Relaxed structures from a DFT study of interstitial Ta in GaAl7N8 (Cm)

They can include metastable forms and reference structures, such as a clean host or a free molecule. Learned potentials proposed many of the starting structures, and made any amorphous part.

A periodic cell (Al28Ga4N32Ta, charge +3, atomic moments summing to 1.4 μB), relaxed in r2SCAN:
65
Lattice="-5.0094 -6.2314 -5.3961 5.0094 -6.2314 5.3961 -5.0098 -6.2314 5.3975" pbc="T T T"
Al -4.135 -7.673 -2.616
N -4.387 -9.382 -1.875
Al -2.444 -9.447 -1.73
N -4.327 -6.136 -1.732
Al -2.418 -6.067 -1.714
N -6.951 -12.391 -0.04
Al -5.088 -12.419 -0.006
N -1.943 -9.356 0.047
N -7.011 -9.346 0
Ga -5.071 -9.34 -0.006
Ga -0.027 -6.225 0.024
Al -0.052 -9.356 0.057
N -1.959 -6.214 0.053
N -2.201 -3.093 0.067
Al -7.555 -10.882 0.919
N -4.425 -10.937 0.887
Al -2.538 -10.922 0.901
N 0.583 -10.893 0.925
N -4.427 -7.762 0.887
Al -2.541 -7.787 0.897
N 0.591 -7.815 0.925
Al -2.698 -4.742 0.883
N 0.735 -1.565 0.905
N 0.622 -4.622 0.965
Ta -0.883 -2.913 1.689
N -2.197 -14.076 2.648
N -1.898 -10.969 2.672
Al -5.018 -10.884 2.666
Al -0.015 -10.936 2.689
N -6.9 -10.844 2.698
Al -5.025 -7.794 2.67
N -1.894 -7.75 2.672
Al -0.015 -7.817 2.689
N -1.915 -4.618 2.683
N -7.102 -13.993 2.76
Al -5.105 -14.016 2.764
Al 0.118 -4.85 2.798
Al -2.416 -9.361 3.417
N -4.32 -9.344 3.458
N -4.575 -15.598 3.628
Al -2.561 -12.485 3.577
N -4.476 -12.447 3.568
N 0.546 -9.367 3.552
Al 2.466 -9.326 3.606
Al 2.51 -6.299 3.61
N -4.416 -6.247 3.561
Al -2.533 -6.223 3.576
Al -2.706 -15.578 3.693
N 0.614 -6.336 3.654
Al -4.159 -9.352 5.239
N -2.136 -9.38 5.346
N -1.95 -12.507 5.366
Al -0.06 -12.498 5.382
Ga -0.071 -9.396 5.362
N 3.007 -6.248 5.402
Ga 4.961 -6.232 5.396
Al 2.186 -7.684 6.243
Al -2.534 -14.037 6.312
Al -2.449 -11.006 6.335
N 0.453 -10.964 6.339
N 0.311 -7.759 6.329
Al -2.315 -7.717 6.251
N -1.907 -14.04 8.097
N -1.949 -10.961 8.122
Al -0.069 -10.943 8.13

A periodic cell (Al28Ga4N32Ta, charge +1, atomic moments summing to 1.4 μB), relaxed in r2SCAN:
65
Lattice="-5.0094 -6.2314 -5.3961 5.0094 -6.2314 5.3961 -5.0098 -6.2314 5.3975" pbc="T T T"
Al -4.986 -7.773 -2.713
Al -2.434 -9.301 -1.767
N -4.481 -6.232 -1.813
Al -2.561 -6.232 -1.772
Al -2.434 -3.164 -1.767
N -4.312 -9.195 -1.72
N -6.91 -12.464 0.012
N -1.971 -12.464 0.004
Ga -0.02 -12.464 0.022
N -6.996 -9.365 -0.006
Ga -5.079 -9.332 0.027
N -1.899 -9.343 0.023
Al 0.005 -9.342 0.048
Al -4.945 -6.232 0.036
N -1.899 -3.121 0.023
Al 0.005 -3.123 0.048
N -2.436 -6.232 0.082
N -4.395 -10.916 0.836
Al -7.52 -10.921 0.916
Al -2.502 -10.902 0.891
N 0.621 -10.893 0.917
Al -2.689 -7.89 0.891
Al -2.689 -4.574 0.891
N 0.62 -1.571 0.916
N -4.536 -7.802 1.005
N 0.678 -7.97 1.093
N 0.678 -4.495 1.093
Ta -0.721 -6.233 1.452
Al -4.987 -14.051 2.598
Al -4.987 -10.876 2.598
N -1.848 -14.08 2.668
N -6.877 -13.985 2.71
N -6.877 -10.942 2.71
Al 0.024 -10.923 2.683
N -1.848 -10.848 2.668
N -1.868 -7.792 2.692
N -1.868 -4.673 2.691
Al -5.051 -7.799 2.776
Al 0.125 -8.019 2.868
Al 0.126 -4.446 2.869
N -4.133 -12.464 3.124
Al -2.287 -12.464 3.494
N 0.557 -6.232 3.538
Al -2.521 -15.57 3.595
N -4.423 -15.549 3.618
N -4.423 -9.379 3.618
Al -2.521 -9.357 3.595
N -4.398 -6.232 3.583
Al -2.529 -6.232 3.65
Al 2.49 -6.232 3.605
N 0.697 -9.501 3.676
Ga -4.608 -12.464 4.838
N -1.952 -12.464 5.385
Ga -0.07 -9.364 5.423
N -1.987 -9.331 5.391
Al -0.008 -6.232 5.377
N 0.614 -7.78 6.232
Al -2.479 -14.039 6.343
Al -2.479 -10.888 6.343
Al -2.511 -7.775 6.312
Al 2.508 -7.794 6.287
N 0.473 -10.895 6.401
N -1.921 -14.03 8.155
N -1.921 -10.897 8.155
Al -0.041 -10.897 8.172

A periodic cell (Al28Ga4N32Ta, charge -1), relaxed in r2SCAN:
65
Lattice="-5.0094 -6.2314 -5.3961 5.0094 -6.2314 5.3961 -5.0098 -6.2314 5.3975" pbc="T T T"
Al -4.999 -7.781 -2.732
N -4.498 -6.233 -1.881
Al -2.439 -9.314 -1.779
Al -2.576 -6.232 -1.809
Al -2.439 -3.151 -1.779
N -4.309 -9.191 -1.722
N -6.922 -12.463 0.003
Ga -0.019 -12.464 0.012
N -6.982 -9.353 0
N -1.909 -9.389 0.007
Ga -5.063 -9.333 0.032
N -2.707 -6.233 0.013
N -1.909 -3.075 0.007
Al -0.009 -9.303 0.053
Al -4.74 -6.232 0.05
Al -0.009 -3.162 0.054
N -4.401 -10.936 0.845
Al -7.529 -10.908 0.896
Al -2.512 -10.914 0.902
N 0.611 -10.887 0.894
Al -2.616 -7.885 0.874
Al -2.616 -4.58 0.873
N 0.611 -1.577 0.894
N -4.491 -7.853 1.044
N 0.728 -8.021 1.115
N 0.727 -4.443 1.116
Ta -0.778 -6.232 1.477
Al -4.983 -14.041 2.613
Al -4.982 -10.888 2.614
N -1.862 -14.067 2.675
N -6.881 -13.995 2.689
N -6.88 -10.933 2.689
N -1.861 -10.86 2.675
Al 0.011 -10.916 2.664
N -1.859 -7.839 2.736
N -1.859 -4.627 2.736
Al 0.103 -8.025 2.837
Al -5.032 -7.813 2.786
Al 0.103 -4.439 2.838
N -4.131 -12.465 3.17
N 0.548 -6.232 3.539
Al -2.518 -15.566 3.604
N -4.421 -15.533 3.634
Al -2.289 -12.464 3.558
N -4.421 -9.395 3.634
Al -2.518 -9.362 3.605
N -4.388 -6.232 3.577
Al -2.515 -6.233 3.607
Al 2.477 -6.232 3.601
N 0.7 -9.504 3.673
Ga -4.848 -12.467 4.84
N -1.855 -12.464 5.408
Ga -0.053 -9.363 5.427
N -1.972 -9.344 5.396
Al -0.02 -6.233 5.361
N 3.035 -6.231 5.397
N 0.609 -7.761 6.24
Al -2.464 -14.01 6.338
Al -2.466 -10.917 6.338
Al -2.52 -7.788 6.292
Al 2.498 -7.78 6.298
N 0.518 -10.842 6.441
N -1.898 -14.02 8.162
N -1.899 -10.907 8.162
Al -0.023 -10.884 8.182

A periodic cell (Al28Ga4N32Ta, charge -1, atomic moments summing to 1.3 μB), relaxed in r2SCAN:
65
Lattice="-5.0094 -6.2314 -5.3961 5.0094 -6.2314 5.3961 -5.0098 -6.2314 5.3975" pbc="T T T"
Al -4.995 -7.773 -2.73
N -4.484 -6.224 -1.882
Al -2.44 -9.309 -1.784
Al -2.571 -6.256 -1.837
Al -2.432 -3.162 -1.771
N -4.313 -9.175 -1.7
N -6.921 -12.458 0.013
Al -5.023 -12.461 0.001
N -1.971 -12.462 0.014
Ga -0.019 -12.449 0.017
N -1.909 -9.376 0.01
N -6.977 -9.34 0.007
Al -0.003 -9.273 0.01
Al -4.782 -6.226 0.03
N -2.617 -6.205 0.003
N -1.904 -3.094 0.017
Ga -5.055 -9.315 0.054
Al 0.002 -3.177 0.057
Al -7.522 -10.897 0.905
N -4.403 -10.918 0.859
Al -2.511 -10.905 0.905
N 0.616 -10.86 0.892
Al -2.596 -7.855 0.871
Al -2.641 -4.577 0.887
N 0.595 -1.574 0.887
N -4.47 -7.82 1.037
N 0.726 -7.954 1.095
N 0.706 -4.451 1.154
Ta -0.733 -6.181 1.526
Al -5.006 -14.056 2.631
N -6.928 -14.029 2.625
Al -4.967 -10.898 2.644
N -1.855 -14.058 2.685
N -6.872 -10.937 2.694
N -1.853 -10.853 2.674
Al 0.015 -10.907 2.662
N -1.849 -7.81 2.731
N -1.852 -4.626 2.744
Al -5.025 -7.809 2.782
Al 0.135 -7.987 2.852
Al 0.131 -4.434 2.889
N -4.129 -12.456 3.162
N -4.392 -15.59 3.594
Al -2.51 -15.559 3.604
Al -2.328 -12.451 3.569
N -4.419 -9.383 3.632
Al -2.518 -9.36 3.59
N -4.384 -6.237 3.582
Al -2.513 -6.221 3.636
N 0.576 -6.219 3.578
Al 2.499 -6.23 3.613
N 0.699 -9.486 3.66
Ga -5.063 -12.812 4.735
N -1.84 -12.457 5.41
N -1.979 -9.353 5.375
Ga -0.062 -9.362 5.422
N 0.605 -7.776 6.246
Al -2.452 -13.995 6.338
Al -2.493 -10.92 6.331
Al -2.54 -7.801 6.263
Al 2.499 -7.786 6.309
N 0.508 -10.858 6.413
N -1.895 -14.024 8.165
N -1.899 -10.91 8.158
Al -0.023 -10.905 8.16

A periodic cell (Al28Ga4N32Ta, charge -3), relaxed in r2SCAN:
65
Lattice="-5.0094 -6.2314 -5.3961 5.0094 -6.2314 5.3961 -5.0098 -6.2314 5.3975" pbc="T T T"
Al -4.965 -7.781 -2.746
N -4.366 -6.233 -1.928
Al -2.474 -9.322 -1.771
Al -2.455 -6.235 -1.796
Al -2.473 -3.146 -1.77
N -4.352 -9.174 -1.672
N -6.927 -12.466 0.049
Ga -0.063 -12.466 0.012
N -7.04 -9.267 0.029
N -1.907 -9.335 0.029
Al -0.007 -9.239 0.03
Al -4.666 -6.235 0.014
Al -0.005 -3.241 0.029
N -1.907 -3.134 0.029
Al -5.023 -12.467 0.066
Ga -5.116 -9.203 0.066
N -2.547 -6.237 0.06
N -4.441 -10.828 0.771
Al -7.563 -10.865 0.889
Al -2.54 -10.898 0.898
N 0.583 -10.882 0.859
N 0.581 -1.588 0.857
Al -2.54 -7.827 0.97
Al -2.538 -4.645 0.968
N -4.41 -7.804 1.083
Ta 0.2 -6.222 1.106
N 0.673 -8.193 1.36
N 0.685 -4.265 1.375
Al -4.996 -14.092 2.566
N -6.905 -14.043 2.649
Al -4.995 -10.832 2.56
N -1.832 -14.085 2.66
N -4.023 -12.461 2.68
N -6.904 -10.888 2.65
Al 0.045 -10.918 2.651
N -1.831 -10.844 2.66
Al -5.019 -7.787 2.798
N -1.905 -7.813 2.8
N -1.903 -4.654 2.8
Al -0.028 -7.988 3.017
Al -0.027 -4.477 3.027
Al -2.307 -12.464 3.547
Al 2.445 -6.233 3.53
N -4.407 -15.561 3.612
Al -2.537 -15.524 3.632
N -4.407 -9.366 3.61
Al -2.537 -9.405 3.631
N -4.373 -6.232 3.61
N 0.53 -6.234 3.643
N 0.658 -9.52 3.72
Al -2.496 -6.234 3.656
Ga -4.83 -12.457 4.337
N -1.58 -12.466 5.31
N -2.028 -9.432 5.423
N 2.986 -6.234 5.386
Ga -0.103 -9.493 5.461
N 0.569 -7.87 6.172
Al -2.555 -7.837 6.284
Al 2.471 -7.802 6.295
Al -2.54 -13.819 6.362
Al -2.532 -11.109 6.362
N 0.601 -10.894 6.477
N -1.866 -14.039 8.19
N -1.862 -10.891 8.192
Al -0.007 -10.909 8.193

A periodic cell (Al28Ga4N32Ta, charge +5), relaxed in r2SCAN:
65
Lattice="-5.0094 -6.2314 -5.3961 5.0094 -6.2314 5.3961 -5.0098 -6.2314 5.3975" pbc="T T T"
Al -5.208 -7.686 -2.652
N -4.579 -9.402 -1.906
N -4.405 -6.262 -1.836
Al -2.525 -6.236 -1.813
Al -1.595 -9.306 -1.597
Al -4.887 -6.412 -0.073
Al -0.204 -3.103 -0.13
N -6.874 -12.351 -0.048
Al -4.973 -12.388 -0.001
N -1.968 -12.449 0.007
Ga -0.04 -12.441 0.028
Ga -5.055 -9.37 0.043
N -7.021 -9.33 0.008
Ga -0.066 -6.254 0.011
N -2.026 -6.248 0.013
N -2.045 -3.104 -0.007
N -1.786 -9.352 0.169
Al 0.116 -9.342 0.228
Al -7.508 -10.881 0.937
N -4.385 -10.911 0.936
N -4.368 -7.833 0.945
Al -2.61 -4.68 0.85
Al -2.5 -10.894 0.965
N 0.638 -10.938 0.982
Al -2.494 -7.82 0.972
N 0.63 -7.743 0.977
N 0.392 -4.598 1.018
N 0.676 -1.702 0.99
Ta 1.521 -3.356 1.916
N -6.914 -14.074 2.675
N -2.038 -14.013 2.693
Al -4.945 -13.917 2.682
N -6.913 -10.919 2.714
Al -5.026 -10.892 2.705
Al -0.027 -10.917 2.737
Al -5.046 -7.816 2.698
Al -0.027 -7.779 2.73
N -2.209 -4.67 2.702
N -1.915 -10.904 2.764
N -1.919 -7.797 2.772
Al -0.378 -4.839 2.816
N 0.596 -9.345 3.536
Al 2.478 -9.34 3.543
Al -2.61 -15.531 3.643
N -4.421 -12.423 3.614
Al -2.54 -12.431 3.632
Al -2.56 -9.363 3.622
N -4.454 -9.349 3.612
N -4.442 -6.296 3.618
Al -2.586 -6.291 3.627
N 0.554 -6.211 3.604
Al 2.458 -6.228 3.598
N -4.603 -15.547 3.669
N -1.791 -12.571 5.342
Ga 0.072 -9.234 5.327
N -1.99 -9.345 5.503
Al -1.551 -11.029 6.19
Al -2.294 -7.603 6.224
Al -2.501 -13.988 6.326
N 0.414 -10.964 6.281
Al 2.442 -7.757 6.284
N 0.558 -7.708 6.309
N -1.918 -13.988 8.107
N -1.895 -10.822 8.065
Al 0.213 -10.961 8.16

A periodic cell (Al28Ga4N32Ta, charge -2, atomic moments summing to 0.6 μB), relaxed in r2SCAN:
65
Lattice="-5.0094 -6.2314 -5.3961 5.0094 -6.2314 5.3961 -5.0098 -6.2314 5.3975" pbc="T T T"
Al -4.991 -7.77 -2.736
N -4.481 -6.219 -1.903
Al -2.44 -9.311 -1.787
Al -2.55 -6.266 -1.835
Al -2.436 -3.158 -1.776
N -4.307 -9.167 -1.693
N -1.974 -12.462 0.011
Ga -0.017 -12.444 0.006
N -1.922 -9.394 0.009
N -6.966 -9.335 0.012
Al -0.016 -9.257 -0.002
Al -4.729 -6.223 0.031
N -2.698 -6.215 -0.012
N -1.916 -3.073 0.01
Ga -5.048 -9.321 0.06
Al -0.015 -3.188 0.065
Al -7.523 -10.899 0.891
N -4.408 -10.929 0.872
Al -2.517 -10.914 0.912
N 0.613 -10.854 0.881
Al -2.591 -7.856 0.877
Al -2.606 -4.58 0.89
N 0.588 -1.57 0.875
N 0.754 -7.96 1.072
N -4.471 -7.836 1.053
N 0.718 -4.425 1.17
Ta -0.78 -6.178 1.54
N -6.941 -14.039 2.602
Al -5.017 -14.043 2.66
N -1.851 -14.045 2.688
N -6.873 -10.938 2.686
Al -4.968 -10.915 2.664
N -1.85 -10.863 2.675
Al 0.018 -10.902 2.654
N -1.844 -7.868 2.745
Al 0.106 -7.992 2.81
Al -5.02 -7.816 2.792
N -1.837 -4.571 2.772
Al 0.111 -4.416 2.883
N -4.117 -12.456 3.195
N -4.391 -15.595 3.592
Al -2.512 -15.543 3.611
Al -2.32 -12.449 3.581
N 0.702 -9.473 3.649
N -4.424 -9.394 3.644
Al -2.519 -9.375 3.596
N -4.379 -6.238 3.573
Al -2.495 -6.218 3.577
N 0.566 -6.212 3.577
Al 2.486 -6.229 3.611
Ga -5.07 -12.849 4.784
N -1.821 -12.452 5.416
N -1.972 -9.363 5.377
Ga -0.052 -9.354 5.42
N -1.919 -6.229 5.386
Al -0.023 -6.232 5.39
Al -2.546 -7.803 6.242
Al -2.434 -13.99 6.337
Al -2.493 -10.922 6.337
N 0.598 -7.766 6.26
Al 2.491 -7.778 6.317
N 0.525 -10.841 6.415
N -1.89 -14.021 8.168
N -1.891 -10.915 8.161
Al -0.014 -10.905 8.154

A periodic cell (Al28Ga4N32Ta, charge -2, atomic moments summing to 1.8 μB), relaxed in r2SCAN:
65
Lattice="-5.0094 -6.2314 -5.3961 5.0094 -6.2314 5.3961 -5.0098 -6.2314 5.3975" pbc="T T T"
Al -4.965 -7.785 -2.741
N -4.451 -6.232 -1.888
Al -2.447 -9.312 -1.783
Al -2.501 -6.231 -1.84
Al -2.446 -3.152 -1.783
N -4.317 -9.193 -1.698
N -6.929 -12.463 0.008
Al -5.026 -12.464 0.026
N -1.981 -12.464 0.025
Ga -0.028 -12.463 0.018
N -1.919 -9.371 0.012
N -6.987 -9.326 -0.021
Al -0.012 -9.213 0.022
Al -4.756 -6.232 0.028
N -2.625 -6.231 0.027
Al -0.01 -3.247 0.022
N -1.917 -3.094 0.013
Ga -5.07 -9.32 0.056
Al -7.558 -10.879 0.859
N -4.418 -10.909 0.868
Al -2.521 -10.907 0.926
N 0.588 -10.86 0.864
Al -2.612 -7.868 0.884
Al -2.614 -4.596 0.886
N 0.589 -1.603 0.865
N -4.483 -7.826 1.035
N 0.728 -8.003 1.184
N 0.727 -4.462 1.18
Ta -0.69 -6.231 1.503
N -6.94 -14.051 2.61
N -6.94 -10.876 2.61
N -1.82 -14.075 2.678
Al -5.008 -14.026 2.679
Al -5.009 -10.904 2.68
N -1.821 -10.853 2.679
Al 0.044 -10.911 2.655
N -1.846 -7.818 2.739
N -1.847 -4.647 2.738
Al -5.024 -7.802 2.78
Al 0.123 -8.007 2.906
Al 0.124 -4.458 2.902
N -4.049 -12.464 3.071
N -4.394 -15.573 3.608
Al -2.51 -15.556 3.586
Al -2.3 -12.464 3.566
N -4.395 -9.357 3.609
Al -2.51 -9.372 3.586
N -4.381 -6.233 3.582
Al -2.51 -6.233 3.629
N 0.579 -6.232 3.604
Al 2.498 -6.233 3.625
N 0.693 -9.504 3.7
Ga -5.171 -12.47 4.616
N -1.829 -12.464 5.414
N -1.978 -9.369 5.375
Ga -0.061 -9.377 5.452
Al -2.48 -13.996 6.34
Al -2.48 -10.931 6.339
Al -2.548 -7.815 6.255
N 0.592 -7.787 6.264
Al 2.489 -7.789 6.322
N 0.525 -10.871 6.432
N -1.889 -14.012 8.17
N -1.89 -10.916 8.17
Al -0.015 -10.896 8.177

A periodic cell (Al28Ga4N32Ta, atomic moments summing to 0.7 μB), relaxed in r2SCAN:
65
Lattice="-5.0094 -6.2314 -5.3961 5.0094 -6.2314 5.3961 -5.0098 -6.2314 5.3975" pbc="T T T"
Al -5.001 -7.781 -2.723
N -4.499 -6.232 -1.865
Al -2.435 -9.307 -1.774
Al -2.587 -6.232 -1.807
Al -2.435 -3.157 -1.774
N -4.314 -9.204 -1.734
N -6.918 -12.464 0.023
N -1.97 -12.464 0.006
Ga -0.02 -12.464 0.022
N -6.987 -9.359 -0.002
N -1.897 -9.367 0.012
Ga -5.068 -9.336 0.024
Al 0.007 -9.316 0.047
Al -4.79 -6.232 0.041
N -2.628 -6.232 0.027
N -1.897 -3.097 0.012
Al 0.007 -3.148 0.047
N -4.395 -10.928 0.841
Al -7.523 -10.909 0.912
Al -2.505 -10.906 0.896
N 0.616 -10.884 0.908
Al -2.643 -7.887 0.875
Al -2.643 -4.578 0.875
N 0.616 -1.581 0.908
N -4.506 -7.84 1.025
N 0.709 -7.964 1.078
N 0.709 -4.501 1.078
Ta -0.785 -6.232 1.511
Al -4.98 -14.048 2.605
Al -4.98 -10.88 2.605
N -1.862 -14.073 2.674
N -6.875 -13.99 2.701
N -6.875 -10.937 2.702
N -1.863 -10.855 2.674
Al 0.008 -10.916 2.673
N -1.872 -7.81 2.727
N -1.872 -4.654 2.726
Al 0.134 -8.001 2.841
Al -5.039 -7.808 2.777
Al 0.134 -4.464 2.841
N -4.143 -12.464 3.173
Al -2.295 -12.464 3.547
N 0.56 -6.232 3.548
Al -2.522 -15.569 3.601
N -4.422 -15.541 3.625
N -4.423 -9.387 3.625
Al -2.522 -9.359 3.601
N -4.398 -6.233 3.584
Al 2.493 -6.232 3.605
N 0.695 -9.492 3.662
Al -2.533 -6.232 3.659
Ga -4.814 -12.464 4.833
N -1.87 -12.464 5.401
Ga -0.058 -9.36 5.42
N -1.977 -9.337 5.394
Al -0.014 -6.233 5.374
N 0.614 -7.768 6.237
Al -2.458 -14.015 6.333
Al -2.459 -10.912 6.333
Al -2.514 -7.788 6.308
Al 2.505 -7.79 6.292
N 0.503 -10.856 6.421
N -1.908 -14.025 8.157
N -1.908 -10.902 8.157
Al -0.029 -10.889 8.173

A periodic cell (Al28Ga4N32Ta, charge +2, atomic moments summing to 0.7 μB), relaxed in r2SCAN:
65
Lattice="-5.0094 -6.2314 -5.3961 5.0094 -6.2314 5.3961 -5.0098 -6.2314 5.3975" pbc="T T T"
Al -4.981 -7.772 -2.709
Al -2.433 -9.299 -1.768
N -4.477 -6.232 -1.786
Al -2.556 -6.232 -1.771
Al -2.433 -3.166 -1.768
N -4.313 -9.195 -1.716
N -6.909 -12.464 0.011
Ga -0.023 -12.464 0.023
N -7.004 -9.372 -0.011
Al 0.005 -9.356 0.038
Ga -5.082 -9.328 0.032
N -1.895 -9.346 0.017
N -1.895 -3.119 0.017
Al 0.005 -3.109 0.038
N -2.291 -6.232 0.099
N -4.398 -10.912 0.845
Al -7.52 -10.928 0.921
Al -2.504 -10.901 0.887
N 0.622 -10.891 0.922
Al -2.694 -7.907 0.877
Al -2.694 -4.558 0.877
N 0.622 -1.574 0.922
N -4.534 -7.77 0.988
N 0.646 -7.942 1.085
N 0.645 -4.523 1.085
Ta -0.721 -6.233 1.451
Al -4.996 -14.048 2.609
Al -4.995 -10.88 2.609
N -1.845 -14.081 2.662
N -6.883 -13.984 2.717
N -6.883 -10.943 2.717
Al 0.029 -10.924 2.688
N -1.845 -10.846 2.662
N -1.854 -7.773 2.662
N -1.854 -4.692 2.662
Al -5.054 -7.791 2.77
Al 0.147 -8.012 2.882
Al 0.147 -4.452 2.883
N -4.161 -12.464 3.158
Al -2.299 -12.464 3.454
N 0.545 -6.232 3.538
N -4.422 -15.557 3.609
Al -2.521 -15.572 3.585
N -4.422 -9.371 3.61
Al -2.521 -9.356 3.585
N -4.398 -6.232 3.583
Al 2.491 -6.232 3.604
N 0.696 -9.501 3.68
Al -2.533 -6.232 3.661
Ga -4.46 -12.464 4.925
N -2.03 -12.464 5.373
Al -0.027 -12.464 5.422
Ga -0.072 -9.368 5.429
N -1.995 -9.324 5.386
Al -0.009 -6.232 5.392
N 3.032 -6.232 5.397
N 0.612 -7.784 6.241
Al -2.487 -14.063 6.345
Al -2.487 -10.865 6.345
Al -2.511 -7.768 6.317
Al 2.506 -7.795 6.283
N 0.475 -10.927 6.384
N -1.93 -14.032 8.145
N -1.93 -10.896 8.145
Al -0.045 -10.905 8.166

A periodic cell (Al28Ga4N32Ta, charge +2, atomic moments summing to 2.1 μB), relaxed in r2SCAN:
65
Lattice="-5.0094 -6.2314 -5.3961 5.0094 -6.2314 5.3961 -5.0098 -6.2314 5.3975" pbc="T T T"
Al -4.133 -7.673 -2.626
N -4.362 -9.395 -1.865
Al -2.437 -9.448 -1.729
N -4.321 -6.132 -1.729
Al -2.413 -6.072 -1.712
N -6.944 -12.381 -0.048
Al -5.087 -12.411 -0.01
N -7.015 -9.344 -0.012
Ga -5.07 -9.34 -0.021
Ga -0.031 -6.205 0.037
N -1.942 -9.356 0.053
Al -0.053 -9.357 0.06
N -1.967 -6.201 0.063
N -2.3 -3.084 0.055
Al -7.556 -10.881 0.909
N -4.426 -10.932 0.892
Al -2.539 -10.927 0.904
N 0.581 -10.893 0.92
N -4.428 -7.767 0.889
Al -2.541 -7.783 0.899
N 0.589 -7.812 0.918
Al -2.696 -4.708 0.896
N 0.793 -1.526 0.887
N 0.653 -4.633 0.978
Ta -0.829 -2.906 1.674
N -2.284 -14.067 2.646
N -1.9 -10.974 2.673
Al -5.022 -10.88 2.671
Al -0.019 -10.941 2.683
N -6.905 -10.843 2.691
Al -5.026 -7.799 2.673
Al -0.02 -7.817 2.682
N -1.897 -7.749 2.674
N -1.928 -4.63 2.69
N -7.086 -13.995 2.769
Al -5.073 -14.014 2.773
Al 0.099 -4.855 2.803
Al -2.406 -9.365 3.422
N 0.534 -9.37 3.53
N -4.31 -9.344 3.457
N -4.584 -15.611 3.637
Al -2.566 -12.498 3.572
N -4.488 -12.432 3.584
Al 2.46 -9.327 3.614
N -4.421 -6.256 3.563
Al 2.509 -6.301 3.613
Al -2.537 -6.216 3.574
Al -2.703 -15.574 3.661
N 0.615 -6.343 3.653
Al -4.147 -9.341 5.245
N -2.12 -9.387 5.344
N -1.946 -12.507 5.364
Al -0.059 -12.502 5.382
Ga -0.032 -9.398 5.358
N 2.997 -6.256 5.407
Ga 4.96 -6.247 5.402
Al -2.534 -14.035 6.303
Al -2.438 -11.006 6.34
N 0.445 -10.976 6.345
Al -2.281 -7.715 6.251
N 0.27 -7.749 6.325
Al 2.168 -7.711 6.261
N -1.911 -14.044 8.091
N -1.937 -10.966 8.129
Al -0.065 -10.952 8.136

A periodic cell (Al28Ga4N32Ta, charge +4, atomic moments summing to 0.7 μB), relaxed in r2SCAN:
65
Lattice="-5.0094 -6.2314 -5.3961 5.0094 -6.2314 5.3961 -5.0098 -6.2314 5.3975" pbc="T T T"
Al -4.081 -7.672 -2.604
N -4.397 -9.379 -1.893
Al -2.435 -9.453 -1.728
N -4.323 -6.138 -1.735
Al -2.416 -6.057 -1.707
N -6.967 -12.4 -0.038
Al -5.102 -12.418 -0.01
N -1.948 -9.355 0.046
N -7.014 -9.35 0.013
Ga -5.074 -9.339 -0.001
Ga -0.031 -6.226 0.029
Al -0.062 -9.359 0.07
N -1.957 -6.205 0.057
N -2.104 -3.064 0.086
Al -7.558 -10.888 0.932
N -4.429 -10.94 0.876
Al -2.542 -10.921 0.898
N 0.581 -10.908 0.923
N -4.426 -7.761 0.878
Al -2.541 -7.782 0.893
N 0.593 -7.815 0.923
Al -2.675 -4.724 0.879
N 0.667 -1.63 0.91
N 0.594 -4.597 0.972
Ta -0.929 -2.83 1.787
N -2.185 -14.095 2.645
N -7.108 -13.993 2.749
N -1.897 -10.977 2.668
Al -5.018 -10.886 2.655
Al -0.01 -10.938 2.691
N -6.896 -10.842 2.704
Al -5.021 -7.792 2.66
Al -0.007 -7.823 2.689
N -1.887 -7.748 2.667
N -1.877 -4.583 2.677
Al -5.117 -14.012 2.765
Al 0.15 -4.856 2.804
Al -2.418 -9.36 3.399
N -4.319 -9.346 3.441
N -4.592 -15.598 3.628
Al -2.569 -12.464 3.595
N -4.472 -12.449 3.567
N 0.568 -9.37 3.559
Al 2.491 -9.32 3.608
Al 2.514 -6.299 3.606
N -4.407 -6.243 3.554
Al -2.525 -6.232 3.572
Al -2.75 -15.615 3.744
N 0.617 -6.345 3.658
Al -4.155 -9.384 5.212
N -2.146 -9.387 5.337
N -1.949 -12.504 5.367
Al -0.053 -12.494 5.38
Ga -0.087 -9.405 5.352
N 3.005 -6.247 5.4
Ga 4.957 -6.238 5.384
Al -2.322 -7.734 6.238
Al 2.147 -7.673 6.189
Al -2.533 -14.034 6.319
Al -2.459 -11.007 6.336
N 0.474 -10.953 6.335
N 0.299 -7.766 6.326
N -1.901 -14.035 8.098
N -1.955 -10.96 8.117
Al -0.074 -10.946 8.12

A periodic cell (Al28Ga4N32Ta, charge +5), relaxed in r2SCAN:
65
Lattice="-5.0094 -6.2314 -5.3961 5.0094 -6.2314 5.3961 -5.0098 -6.2314 5.3975" pbc="T T T"
Al -5.011 -7.752 -2.611
N -4.363 -9.33 -1.786
Al -2.475 -9.321 -1.736
N -4.403 -6.194 -1.737
Al -2.515 -6.207 -1.73
N -2.192 -12.412 0.041
N -6.931 -9.358 0.022
N -1.839 -9.289 0.048
Ga -5.011 -9.217 0.012
Al -4.988 -6.246 0.045
N -1.9 -6.219 0.047
N -1.934 -3.109 0.035
Ga -0.019 -12.434 0.062
Ta -4.555 -12.301 0.117
Al -0.023 -3.086 0.053
N 0.7 -7.792 0.793
Al -2.472 -7.755 0.929
N 0.639 -4.604 0.926
Al -7.497 -10.868 0.952
N 0.618 -10.86 0.96
Al -2.356 -10.765 0.996
N -4.354 -7.724 0.996
Al -2.43 -4.69 0.95
N 0.553 -1.553 0.981
N -4.309 -10.698 1.09
Al 0.178 -7.776 2.475
N -6.948 -10.883 2.74
Al -5.028 -7.766 2.738
N -1.867 -4.632 2.732
Al 0.005 -4.584 2.682
N -6.91 -13.991 2.776
Al -5.033 -14.016 2.809
N -1.891 -14.006 2.753
Al -5.074 -10.852 2.826
N -1.864 -10.895 2.755
Al 0.019 -10.889 2.761
N -1.834 -7.773 2.821
N -4.375 -12.424 3.528
Al 2.587 -6.203 3.531
N -4.395 -15.577 3.598
Al -2.502 -15.554 3.623
Al -2.476 -12.454 3.629
Al -2.656 -9.461 3.568
Al 2.523 -9.304 3.628
N 0.545 -9.224 3.647
N -4.436 -6.214 3.637
N 0.589 -6.243 3.55
Al -2.583 -6.102 3.557
N -4.474 -9.306 3.667
Al -1.033 -7.897 4.489
Al -4.955 -15.568 5.376
Ga -4.98 -12.414 5.37
N -1.87 -12.417 5.42
N -1.901 -9.254 5.393
N -1.724 -6.325 5.381
Ga 0.195 -9.577 5.539
Al -2.437 -13.994 6.272
Al -2.49 -10.894 6.326
N 0.592 -7.822 6.349
N 0.692 -11.046 6.437
Al 2.592 -7.835 6.387
Al -2.606 -7.785 6.488
N -1.92 -14.003 8.101
N -1.894 -10.859 8.115
Al -0.01 -10.889 8.163
